Relaxed point defects in Fe7Ni3 (C2/m)

Each is one defect in a periodic cell, named by the atoms that it adds and removes. Nearby atoms may have rearranged, and its site needn't be the most stable one. Unless it was free, the lattice is the bulk crystal's, which may come from another functional.

One interstitial H atom (Fe28HNi12, net moment 87.8 μB), relaxed in r2SCAN with the lattice free:
41
Lattice="1.086 -5.9397 -5.479 -1.0797 -5.9377 5.4782 -7.1176 -7.4195 0.0036" pbc="T T T"
Ni -3.319 -10.217 -4.943
Fe -0.532 -7.423 -4.353
Fe -4.889 -11.871 -3.872
Fe -2.182 -8.887 -3.29
Ni -6.568 -10.543 -2.75
Ni 0.542 -5.796 -2.764
Fe -3.828 -13.37 -2.209
Fe -3.805 -10.391 -2.17
Fe -3.834 -7.433 -2.198
Fe -1.044 -7.407 -1.676
Fe -1.132 -10.407 -1.631
Fe -1.136 -4.465 -1.628
Fe -5.502 -14.826 -1.161
Fe -5.503 -8.923 -1.164
Fe -5.414 -11.883 -1.066
Ni -2.71 -11.962 -0.56
Ni -2.661 -8.85 -0.58
Ni -2.714 -5.994 -0.556
Fe -7.104 -16.33 -0.014
Fe -7.11 -10.397 -0.016
Fe 0.001 -5.929 -0.008
H -4.187 -5.936 0.449
Ni -4.393 -10.327 0.525
Ni -4.436 -7.591 0.55
Ni -4.427 -13.429 0.553
Fe -1.687 -10.398 1.028
Fe -1.684 -4.434 1.044
Fe -1.612 -7.433 1.123
Fe -5.971 -11.866 1.609
Fe -6.079 -14.841 1.665
Fe -6.082 -8.929 1.661
Fe -3.298 -11.878 2.144
Fe -3.264 -8.923 2.18
Fe -3.284 -5.94 2.152
Ni -7.653 -10.53 2.74
Ni -0.539 -5.794 2.719
Fe -4.898 -10.377 3.307
Fe -2.12 -7.416 3.786
Fe -6.502 -11.876 4.409
Ni -3.749 -8.828 4.897
Fe -1.077 -5.941 5.462

One interstitial N atom (Fe49NNi21, net moment 153.4 μB), relaxed in r2SCAN with the lattice free:
71
Lattice="6.0549 4.4241 5.5055 8.2378 1.4762 -5.5282 -7.1458 7.375 0.0083" pbc="T T T"
Ni 3.803 5.892 -4.986
Fe 6.609 2.955 -4.397
Fe 9.295 2.957 -3.855
Fe 2.198 7.345 -3.912
Fe 4.903 7.369 -3.355
Fe 4.961 1.48 -3.323
Fe 4.961 4.43 -3.333
Ni 7.705 4.586 -2.778
Ni 0.547 5.863 -2.794
Ni 0.545 8.694 -2.785
Fe 3.342 2.966 -2.173
Fe 10.465 4.432 -2.21
Fe 3.31 5.88 -2.23
Fe 3.274 8.85 -2.218
Fe 6.092 2.941 -1.692
Fe -1.114 4.427 -1.662
Fe 6.016 5.967 -1.684
Fe -1.137 7.295 -1.694
Fe 6.016 8.836 -1.674
Fe 1.697 1.497 -1.075
Fe 1.7 4.422 -1.097
Fe 8.878 5.969 -1.117
Fe 1.709 7.301 -1.126
Fe 8.846 8.833 -1.11
Fe 1.667 10.334 -1.123
Ni 4.451 4.457 -0.584
Ni -2.759 5.882 -0.602
Ni 11.618 5.91 -0.593
Ni 4.404 7.392 -0.598
Ni -2.725 8.799 -0.572
Ni 4.408 10.318 -0.604
N 7.151 2.949 -0.023
Fe 0.012 2.971 0.007
Fe 7.16 4.74 -0.017
Fe 0.003 5.862 -0.02
Fe 7.154 7.41 -0.019
Fe -0.003 8.532 -0.022
Fe 7.145 10.301 -0.046
Ni 9.882 4.473 0.533
Ni 2.706 8.816 0.545
Ni 2.749 2.954 0.566
Ni 2.753 5.881 0.56
Ni -4.461 7.362 0.554
Ni 9.916 7.391 0.563
Fe 5.46 11.775 1.037
Fe 5.49 2.938 1.085
Fe -1.689 4.439 1.071
Fe 5.448 5.971 1.087
Fe -1.721 7.303 1.079
Fe 5.456 8.85 1.058
Fe 1.141 4.436 1.636
Fe 1.141 7.305 1.646
Fe 8.27 8.845 1.623
Fe 8.293 5.977 1.656
Fe 1.065 10.331 1.654
Fe 3.815 10.307 2.134
Fe 3.882 4.423 2.179
Fe 3.847 7.392 2.191
Fe -3.308 8.84 2.171
Ni 6.611 4.578 2.746
Ni -0.541 5.898 2.745
Ni -0.548 8.686 2.739
Ni 6.61 7.409 2.756
Fe 2.254 5.903 3.316
Fe 2.196 8.842 3.295
Fe 2.196 11.793 3.284
Fe -2.138 10.315 3.816
Fe 4.959 5.927 3.874
Fe 0.548 10.317 4.358
Ni 3.354 7.38 4.948
Fe 6.06 4.423 5.493

One interstitial C atom (CFe49Ni21, net moment 152 μB), relaxed in r2SCAN with the lattice free:
71
Lattice="6.0073 4.4798 5.4716 8.1829 1.4901 -5.501 -7.0951 7.4633 0.0182" pbc="T T T"
Fe 1.096 8.94 -5.476
Ni 3.753 5.916 -4.946
Fe 6.56 2.984 -4.36
Fe 2.185 7.428 -3.88
Fe 9.279 2.957 -3.841
Fe 4.899 1.471 -3.329
Fe 4.907 4.476 -3.31
Fe 4.863 7.357 -3.283
Ni 0.532 6.074 -2.761
Ni 7.67 4.581 -2.738
Ni 7.652 7.373 -2.728
Ni 0.528 8.803 -2.744
Fe 3.299 2.978 -2.193
Fe 10.407 4.449 -2.172
Fe 3.249 5.947 -2.179
Fe 3.267 8.92 -2.204
Fe 6.063 2.981 -1.69
Fe -1.027 4.416 -1.698
Fe 5.985 8.884 -1.654
Fe 5.994 5.957 -1.629
Fe -1.134 7.407 -1.627
Fe 1.642 4.443 -1.149
Fe 8.824 5.962 -1.055
Fe 1.667 7.44 -1.067
Fe 8.723 8.926 -1.122
Fe 1.63 10.413 -1.136
Fe 1.739 1.484 -1.006
Ni 4.412 4.461 -0.635
Ni -2.713 5.797 -0.647
Ni 4.412 10.361 -0.582
Ni 11.474 6.015 -0.543
Ni 4.368 7.465 -0.548
Ni -2.698 8.985 -0.538
Fe 0.025 2.969 0.018
Fe 7.137 4.504 -0.028
Fe 0.02 5.885 -0.035
Fe 7.103 7.431 0.002
Fe -0.038 8.927 0.016
Fe 7.079 10.416 -0.039
Ni 9.816 4.38 0.522
Ni 2.709 5.901 0.53
Ni -4.374 7.33 0.541
Ni 2.708 3.064 0.576
Ni 9.796 7.536 0.557
Ni 2.662 8.97 0.553
Fe 5.398 11.911 1.025
Fe 5.443 3.273 1.123
Fe -1.659 4.425 1.084
Fe 5.424 5.969 1.064
Fe -1.713 7.113 1.06
C -1.656 8.926 1.066
Fe 5.468 8.919 1.114
Fe 8.259 5.953 1.617
Fe 1.09 7.39 1.606
Fe 1.055 10.455 1.65
Fe 1.115 4.464 1.651
Fe 8.128 8.941 1.651
Fe 3.803 7.434 2.144
Fe 3.799 4.53 2.236
Fe -3.272 8.923 2.157
Fe 3.814 10.397 2.164
Ni 6.581 7.297 2.741
Ni -0.581 8.843 2.704
Ni 6.593 4.613 2.783
Fe 2.153 8.892 3.244
Fe 2.182 5.984 3.311
Fe 2.218 11.902 3.323
Fe -2.174 10.458 3.842
Fe 4.908 5.975 3.879
Fe 0.535 10.405 4.334
Ni 3.321 7.471 4.901

One interstitial He atom (Fe49HeNi21, net moment 153.9 μB), relaxed in r2SCAN with the lattice free:
71
Lattice="6.0506 4.4332 5.5182 8.2277 1.4587 -5.5195 -7.1521 7.3971 0.0158" pbc="T T T"
Fe 8.214 1.487 -5.506
Ni 3.775 5.783 -4.948
Fe 6.576 2.966 -4.38
Fe 2.241 7.385 -3.888
Fe 9.205 3.012 -3.777
Fe 4.927 1.485 -3.345
Fe 4.93 4.424 -3.303
Fe 4.917 7.33 -3.22
Ni 0.539 6.056 -2.757
Ni 7.674 7.251 -2.754
Ni 7.679 4.582 -2.728
Ni 0.531 8.727 -2.743
Fe 3.285 2.953 -2.22
Fe 10.449 4.45 -2.153
Fe 3.287 5.896 -2.171
Fe 3.289 8.882 -2.193
Fe -0.989 4.372 -1.753
Fe 6.112 2.958 -1.696
Fe 6.079 8.873 -1.667
Fe 5.997 5.904 -1.606
Fe -1.164 7.403 -1.601
Fe 1.633 4.419 -1.152
Fe 8.754 8.852 -1.156
Fe 1.652 1.514 -1.13
Fe 8.838 5.926 -1.056
Fe 1.684 7.387 -1.057
Fe 1.638 10.353 -1.117
Ni -2.636 5.632 -0.774
Ni 4.425 4.366 -0.589
Ni 4.439 10.29 -0.56
Ni 11.54 5.996 -0.538
Ni 4.409 7.442 -0.544
Ni -2.689 8.989 -0.549
Fe -0.009 2.961 -0.014
Fe 7.156 4.432 -0.004
Fe -0.015 5.899 -0.012
Fe 7.132 7.381 0.002
Fe 0.011 8.897 0.01
Fe 7.135 10.353 0.004
Ni 9.892 4.392 0.538
Ni 2.723 5.842 0.525
Ni 2.689 2.964 0.578
He -3.183 6.676 0.556
Ni 9.832 7.462 0.569
Ni -4.628 7.705 0.626
Ni 2.689 8.896 0.56
Fe 5.489 2.991 1.096
Fe -1.68 4.406 1.08
Fe 5.446 5.877 1.056
Fe 5.499 8.868 1.119
Fe 5.436 11.833 1.071
Fe -1.517 7.477 1.202
Fe 1.113 4.446 1.634
Fe 8.285 5.888 1.621
Fe 1.071 7.373 1.648
Fe 8.162 8.863 1.684
Fe 1.122 10.379 1.656
Fe 3.824 7.362 2.136
Fe 3.842 4.436 2.201
Fe -3.296 8.946 2.239
Fe 3.845 10.339 2.181
Ni 6.591 7.228 2.704
Ni 6.616 4.435 2.762
Ni -0.533 9.057 2.797
Fe 2.196 5.924 3.301
Fe 2.17 8.822 3.264
Fe 2.232 11.839 3.364
Fe 4.938 5.899 3.861
Fe -2.216 10.398 3.92
Fe 0.622 10.372 4.493
Ni 3.354 7.39 4.919

One interstitial O atom (Fe49Ni21O, net moment 154.7 μB), relaxed in r2SCAN with the lattice free:
71
Lattice="6.0547 4.4411 5.5055 8.2422 1.4819 -5.5334 -7.1462 7.3998 0.0123" pbc="T T T"
Ni 3.803 5.91 -4.994
Fe 6.619 2.968 -4.4
Fe 9.303 2.968 -3.861
Fe 2.198 7.364 -3.92
Fe 4.906 7.388 -3.362
Fe 4.96 1.484 -3.333
Fe 4.964 4.452 -3.343
Ni 7.715 4.606 -2.784
Ni 0.546 5.877 -2.802
Ni 0.547 8.718 -2.792
Fe 3.35 2.982 -2.165
Fe 10.478 4.457 -2.217
Fe 3.311 5.898 -2.238
Fe 3.282 8.865 -2.229
Fe 6.07 2.952 -1.735
Fe -1.113 4.443 -1.661
Fe 6.018 5.994 -1.694
Fe -1.143 7.309 -1.707
Fe 6.016 8.863 -1.677
Fe 1.702 1.505 -1.067
Fe 1.704 4.442 -1.096
Fe 8.89 6 -1.124
Fe 1.714 7.315 -1.137
Fe 8.846 8.866 -1.112
Fe 1.717 10.366 -1.147
Ni 4.454 4.491 -0.581
Ni -2.758 5.898 -0.598
Ni 11.625 5.944 -0.596
Ni 4.407 7.407 -0.604
Ni -2.728 8.823 -0.563
Ni 4.404 10.343 -0.606
Fe 7.142 10.331 -0.05
Fe 0.018 2.988 0.011
O 7.153 2.96 -0.026
Fe 7.166 4.801 -0.013
Fe 0.004 5.885 -0.022
Fe 7.156 7.434 -0.018
Fe -0.006 8.518 -0.027
Ni 9.888 4.497 0.523
Ni 2.707 8.829 0.541
Ni 2.756 2.977 0.567
Ni 2.754 5.912 0.564
Ni -4.465 7.375 0.556
Ni 9.919 7.422 0.558
Fe 5.459 11.814 1.027
Fe 5.444 2.954 1.107
Fe -1.685 4.454 1.072
Fe 5.447 6.005 1.098
Fe -1.73 7.32 1.084
Fe 5.457 8.878 1.056
Fe 1.145 4.456 1.637
Fe 8.274 8.877 1.621
Fe 8.304 6.011 1.667
Fe 1.142 7.326 1.654
Fe 1.091 10.368 1.695
Fe 3.811 10.338 2.125
Fe 3.879 4.454 2.189
Fe 3.85 7.422 2.198
Fe -3.317 8.863 2.177
Ni -0.541 5.919 2.747
Ni -0.555 8.713 2.744
Ni 6.614 4.602 2.753
Ni 6.614 7.443 2.762
Fe 2.255 5.932 3.322
Fe 2.197 8.868 3.303
Fe 2.2 11.835 3.293
Fe -2.142 10.352 3.821
Fe 4.963 5.956 3.88
Fe 0.541 10.351 4.361
Ni 3.358 7.41 4.954
Fe 6.06 4.44 5.493

One interstitial S atom (Fe49Ni21S, net moment 153.3 μB), relaxed in r2SCAN with the lattice free:
71
Lattice="6.0225 4.4464 5.5513 8.2381 1.451 -5.5962 -7.1531 7.4266 0.0469" pbc="T T T"
Ni 3.815 5.954 -4.995
Fe 6.586 2.973 -4.509
Fe 9.411 2.958 -3.936
Fe 2.048 7.338 -3.809
Fe 4.95 1.475 -3.459
Fe 4.938 4.434 -3.388
Fe 4.942 7.343 -3.289
Ni 0.526 5.705 -2.861
Ni 7.706 4.305 -2.798
Ni 0.563 9.05 -2.779
Fe 3.33 2.971 -2.209
Fe 10.402 4.498 -2.195
Fe 3.276 5.894 -2.242
Fe 3.271 8.825 -2.146
Fe -0.894 7.278 -1.862
Fe 6.029 2.997 -1.702
Fe -1.134 4.415 -1.65
Fe 6.116 5.903 -1.711
Fe 5.974 8.872 -1.588
Fe 1.665 1.461 -1.166
Fe 1.634 4.498 -1.137
Fe 8.742 5.944 -1.141
Fe 1.625 7.357 -1.146
Fe 8.79 8.911 -1.105
Ni -2.441 8.63 -0.968
Fe 1.688 10.362 -1.045
Ni 4.455 4.577 -0.591
Ni -2.682 5.938 -0.638
Ni 11.57 5.962 -0.603
Ni 4.424 7.275 -0.572
Ni 4.337 10.416 -0.504
Fe 0.012 2.991 0.023
Fe 7.122 4.411 -0.017
Fe -0.046 5.942 0.008
Fe 7.123 7.391 -0.005
Fe -0.024 8.863 -0.032
Fe 7.093 10.35 0.005
Fe -7.124 7.438 0.06
S 3.334 1.563 0.408
Ni 9.81 4.513 0.511
Ni 9.822 7.382 0.536
Ni 2.71 8.747 0.531
Ni 2.653 5.951 0.611
Ni 2.577 3.435 0.661
Ni -4.522 7.052 0.654
Fe 5.36 2.914 1.005
Fe 5.393 8.831 1.04
Fe -1.68 4.471 1.148
Fe -1.751 7.423 1.1
Fe 5.453 11.865 1.101
Fe 5.507 5.912 1.154
Fe 8.26 8.851 1.608
Fe 1.073 10.311 1.608
Fe 8.166 5.911 1.676
Fe 1.046 7.44 1.664
Fe 0.907 4.568 1.799
Fe 3.783 10.319 2.117
Fe 3.824 7.382 2.229
Fe 3.842 4.532 2.286
Fe -3.353 8.915 2.525
Ni 6.556 4.251 2.7
Ni -0.616 6.142 2.826
Ni 6.575 7.513 2.758
Ni -0.62 8.897 2.787
Fe 2.145 11.765 3.243
Fe 2.175 8.878 3.328
Fe 2.171 5.985 3.395
Fe 5.012 5.946 3.894
Fe -2.234 10.419 3.991
Fe 0.519 10.326 4.429
Ni 3.307 7.428 5.008

One interstitial Be atom (BeFe49Ni21, net moment 153.3 μB), relaxed in r2SCAN with the lattice free:
71
Lattice="6.033 4.4357 5.5276 8.2376 1.4265 -5.5389 -7.1738 7.4198 0.0464" pbc="T T T"
Ni 3.795 5.932 -4.914
Fe 6.553 2.925 -4.446
Fe 9.439 2.925 -3.941
Fe 2.083 7.339 -3.787
Fe 4.938 1.428 -3.359
Fe 4.908 4.381 -3.308
Fe 4.913 7.347 -3.254
Ni 7.688 4.252 -2.753
Ni 0.546 5.689 -2.814
Ni 0.558 9.017 -2.746
Fe 10.402 4.438 -2.17
Fe 3.27 5.873 -2.191
Fe 3.317 2.881 -2.066
Fe 3.266 8.824 -2.128
Fe -0.878 7.245 -1.809
Fe 6.087 5.869 -1.66
Fe 6.012 2.938 -1.636
Fe -1.141 4.412 -1.616
Fe 5.946 8.86 -1.563
Fe 1.542 1.437 -1.172
Fe 1.637 4.467 -1.074
Fe 8.732 5.891 -1.095
Fe 1.634 7.346 -1.112
Fe 8.787 8.87 -1.035
Fe 1.662 10.33 -1.016
Ni -2.414 8.519 -0.822
Ni -2.695 5.904 -0.573
Ni 11.56 5.88 -0.553
Ni 4.42 4.518 -0.523
Ni 4.41 7.26 -0.536
Ni 4.333 10.391 -0.49
Fe -0.022 2.984 0.038
Fe 7.114 4.383 0.019
Fe -0.045 5.921 0.042
Fe 7.11 7.363 0.032
Fe -0.014 8.842 0.01
Fe 7.091 10.309 0.045
Fe 7.095 13.265 0.044
Be 3.264 1.717 0.191
Ni 9.808 4.463 0.565
Ni 2.647 5.941 0.647
Ni -4.485 7.2 0.62
Ni 9.82 7.305 0.588
Ni 2.706 8.75 0.568
Ni 2.529 3.401 0.752
Fe 5.334 2.872 1.005
Fe -1.761 7.418 1.139
Fe 5.385 8.819 1.074
Fe 5.453 11.813 1.145
Fe -1.701 4.454 1.183
Fe 5.499 5.896 1.188
Fe 8.168 5.875 1.705
Fe 1.047 7.419 1.692
Fe 8.277 8.797 1.656
Fe 1.061 10.303 1.652
Fe 0.871 4.558 1.821
Fe 3.771 10.308 2.17
Fe 3.841 4.496 2.287
Fe 3.815 7.372 2.254
Fe -3.384 8.899 2.352
Ni 6.545 4.226 2.718
Ni 6.57 7.494 2.782
Ni -0.629 8.883 2.794
Ni -0.629 6.129 2.851
Fe 2.12 11.776 3.34
Fe 2.168 5.96 3.413
Fe 2.161 8.869 3.351
Fe 4.961 5.927 3.903
Fe -2.266 10.367 3.95
Fe 0.505 10.315 4.456
Ni 3.283 7.437 5.023

One interstitial B atom (BFe49Ni21, net moment 152.4 μB), relaxed in r2SCAN with the lattice free:
71
Lattice="6.049 4.4369 5.5079 8.2202 1.4754 -5.5155 -7.1371 7.3966 0.0065" pbc="T T T"
Ni 3.768 5.955 -4.959
Fe 6.528 2.953 -4.452
Fe 9.356 2.962 -3.907
Fe 2.131 7.39 -3.851
Fe 4.909 4.423 -3.364
Fe 4.925 1.5 -3.306
Fe 4.904 7.384 -3.319
Ni 7.673 4.297 -2.78
Ni 0.526 5.789 -2.758
Ni 0.549 9.01 -2.742
Fe 3.244 5.84 -2.259
Fe 3.283 2.975 -2.203
Fe 10.393 4.497 -2.244
Fe 3.246 8.874 -2.23
Fe -1.139 4.426 -1.657
Fe 6.102 5.881 -1.733
Fe -1.085 7.41 -1.662
Fe 6.01 2.964 -1.635
Fe 5.964 8.887 -1.647
Fe 8.749 5.934 -1.155
Fe 1.695 1.507 -1.06
Fe 1.637 4.417 -1.096
Fe 1.628 7.366 -1.143
Fe 8.798 8.88 -1.088
Fe 1.683 10.395 -1.062
Ni 4.425 4.44 -0.577
Ni -2.714 5.894 -0.582
Ni 11.565 5.894 -0.582
Ni 4.38 7.038 -0.605
Ni -2.741 8.937 -0.536
B 4.283 8.88 -0.529
Ni 4.408 10.721 -0.549
Fe 0.005 0.016 -0.008
Fe -0.023 2.963 0.001
Fe 7.127 4.445 -0.001
Fe -0.034 5.916 -0.018
Fe 7.097 7.394 -0.037
Fe -0.006 8.883 -0.005
Fe 7.105 10.353 -0.017
Ni -4.429 7.337 0.546
Ni 9.837 7.35 0.527
Ni 2.697 3.039 0.575
Ni 9.778 4.528 0.586
Ni 2.633 5.846 0.576
Ni 2.684 8.878 0.566
Fe 5.495 2.975 1.127
Fe -1.666 4.44 1.112
Fe 5.48 5.896 1.11
Fe -1.714 7.404 1.052
Fe 5.439 8.86 1.086
Fe 5.519 11.881 1.176
Fe 8.224 5.957 1.648
Fe 1.108 7.389 1.614
Fe 8.22 8.844 1.595
Fe 1 4.45 1.673
Fe 1.054 10.372 1.68
Fe 3.842 4.456 2.194
Fe 3.818 7.369 2.173
Fe -3.321 8.894 2.176
Fe 3.82 10.386 2.169
Ni -0.562 6.059 2.733
Ni -0.549 8.756 2.727
Ni 6.613 4.575 2.773
Ni 6.58 7.396 2.769
Fe 2.192 5.919 3.328
Fe 2.192 8.878 3.301
Fe 2.21 11.857 3.344
Fe -2.111 10.382 3.804
Fe 4.923 5.936 3.873
Fe 0.549 10.35 4.373
Ni 3.303 7.417 4.948

One interstitial Co atom (CoFe49Ni21, net moment 156.1 μB), relaxed in r2SCAN with the lattice free:
71
Lattice="6.0783 4.4274 5.5693 8.2502 1.455 -5.5529 -7.1849 7.4034 0.0033" pbc="T T T"
Fe 1.091 8.829 -5.495
Ni 3.868 5.867 -4.954
Fe 6.623 2.902 -4.367
Fe 2.263 7.33 -3.862
Fe 9.275 2.86 -3.757
Fe 4.962 1.419 -3.321
Fe 4.959 4.361 -3.294
Fe 4.961 7.315 -3.261
Ni 0.492 6.152 -2.883
Ni 0.548 8.69 -2.754
Ni 7.709 4.492 -2.699
Ni 7.715 7.18 -2.692
Fe 3.288 2.898 -2.198
Fe 3.319 8.801 -2.155
Fe 10.521 4.314 -2.116
Fe 3.334 5.8 -2.078
Fe 1.106 4.293 -1.875
Fe 6.186 2.826 -1.68
Fe -1.208 4.465 -1.573
Fe 6.019 5.828 -1.574
Fe -1.098 7.324 -1.594
Fe 6.182 8.787 -1.601
Fe 1.671 1.425 -1.065
Fe 8.844 8.804 -1.052
Fe 1.661 10.256 -1.074
Fe 8.889 5.825 -1.014
Fe 1.698 7.338 -1.047
Ni 4.604 4.113 -0.547
Ni 11.599 5.899 -0.513
Ni -2.734 6.001 -0.455
Ni 4.496 7.475 -0.508
Ni -2.679 8.794 -0.531
Ni 4.495 10.182 -0.496
Ni 2.341 4.4 -0.207
Fe 7.213 4.322 0.037
Fe 7.193 7.283 0.045
Fe 7.192 10.322 0.044
Fe 0.059 2.947 0.066
Fe 0.073 5.839 0.069
Fe 0.022 8.798 0.071
Ni 9.91 7.319 0.627
Ni 2.772 11.686 0.586
Ni -4.429 7.392 0.688
Ni 2.722 8.832 0.67
Fe 2.882 2.542 0.776
Ni 2.773 6.28 0.803
Fe 5.382 5.763 0.997
Fe -1.678 4.403 1.131
Fe 5.426 11.815 1.063
Fe 5.561 2.843 1.195
Fe -1.624 7.342 1.234
Fe 5.59 8.818 1.246
Fe 8.312 8.821 1.601
Fe 8.333 5.785 1.667
Fe 1.137 10.311 1.725
Fe 1.165 4.373 1.797
Fe 1.021 7.386 1.825
Fe 3.833 4.363 2.228
Fe 3.872 10.308 2.27
Fe 3.922 7.425 2.366
Co -3.194 8.768 2.418
Ni 6.536 6.939 2.624
Ni 6.627 4.354 2.819
Ni -0.502 8.981 2.902
Fe 2.234 5.895 3.422
Fe 2.23 11.797 3.405
Fe 2.245 8.867 3.474
Fe 4.967 5.829 3.967
Fe -2.215 10.329 3.983
Fe 0.631 10.372 4.554
Ni 3.371 7.29 5.078

One interstitial F atom (FFe49Ni21, net moment 154.7 μB), relaxed in r2SCAN with the lattice free:
71
Lattice="6.0833 4.4374 5.5102 8.2669 1.495 -5.5397 -7.1623 7.3943 -0.0078" pbc="T T T"
Ni 3.865 5.817 -5.058
Fe 6.666 2.957 -4.385
Fe 2.25 7.347 -3.959
Fe 9.345 3.007 -3.896
Fe 4.962 4.418 -3.368
Fe 4.956 7.374 -3.436
Fe 4.966 1.513 -3.338
Ni 7.676 4.621 -2.84
Ni 0.537 5.901 -2.799
Ni 7.654 7.251 -2.812
Ni 0.586 8.731 -2.771
Fe 3.355 8.797 -2.442
Fe 10.493 4.537 -2.25
Fe 3.32 5.895 -2.258
Fe 3.317 2.987 -2.214
Fe 6.075 2.968 -1.694
Fe -1.145 4.458 -1.653
Fe 6.02 5.903 -1.679
Fe -1.113 7.401 -1.666
Fe 6.083 8.876 -1.723
Fe 1.446 10.487 -1.31
Fe 1.664 1.517 -1.152
Fe 8.804 8.851 -1.185
Fe 1.691 4.459 -1.106
Fe 8.827 5.943 -1.115
Fe 1.667 7.306 -1.105
F 3.065 9.603 -0.687
Ni 4.44 4.444 -0.573
Ni -2.746 5.999 -0.567
Ni 11.666 5.966 -0.587
Ni 4.466 7.274 -0.593
Ni -2.703 8.905 -0.599
Ni 4.685 10.633 -0.579
Fe 7.208 10.349 -0.067
Fe 0.006 2.973 -0.029
Fe 7.157 4.47 -0.015
Fe -0.027 5.909 -0.021
Fe -7.108 7.407 0
Fe 7.152 7.408 -0.041
Fe 0.007 8.86 -0.014
Ni 2.724 2.97 0.546
Ni 9.879 7.403 0.53
Ni -4.421 7.506 0.528
Ni 9.879 4.61 0.571
Ni 2.714 5.915 0.585
Ni 2.647 8.553 0.851
Fe -1.737 4.418 0.987
Fe 5.469 8.867 1.018
Fe 5.505 2.972 1.057
Fe 5.539 5.909 1.126
Fe -1.659 7.426 1.115
Fe 5.558 11.877 1.095
Fe 1.105 4.438 1.609
Fe 8.288 8.89 1.587
Fe 1.191 10.365 1.597
Fe 8.226 5.966 1.664
Fe 0.963 7.315 1.732
Fe 3.887 4.443 2.175
Fe -3.277 8.926 2.183
Fe 3.851 10.377 2.155
Fe 3.915 7.317 2.265
Ni 6.695 4.34 2.724
Ni 6.622 7.556 2.736
Ni -0.502 9.015 2.74
Fe 2.215 5.867 3.324
Fe 2.238 11.873 3.289
Fe 2.262 8.837 3.369
Fe 5.081 5.886 3.84
Fe -2.114 10.427 3.829
Fe 0.664 10.362 4.441
Ni 3.402 7.237 4.937
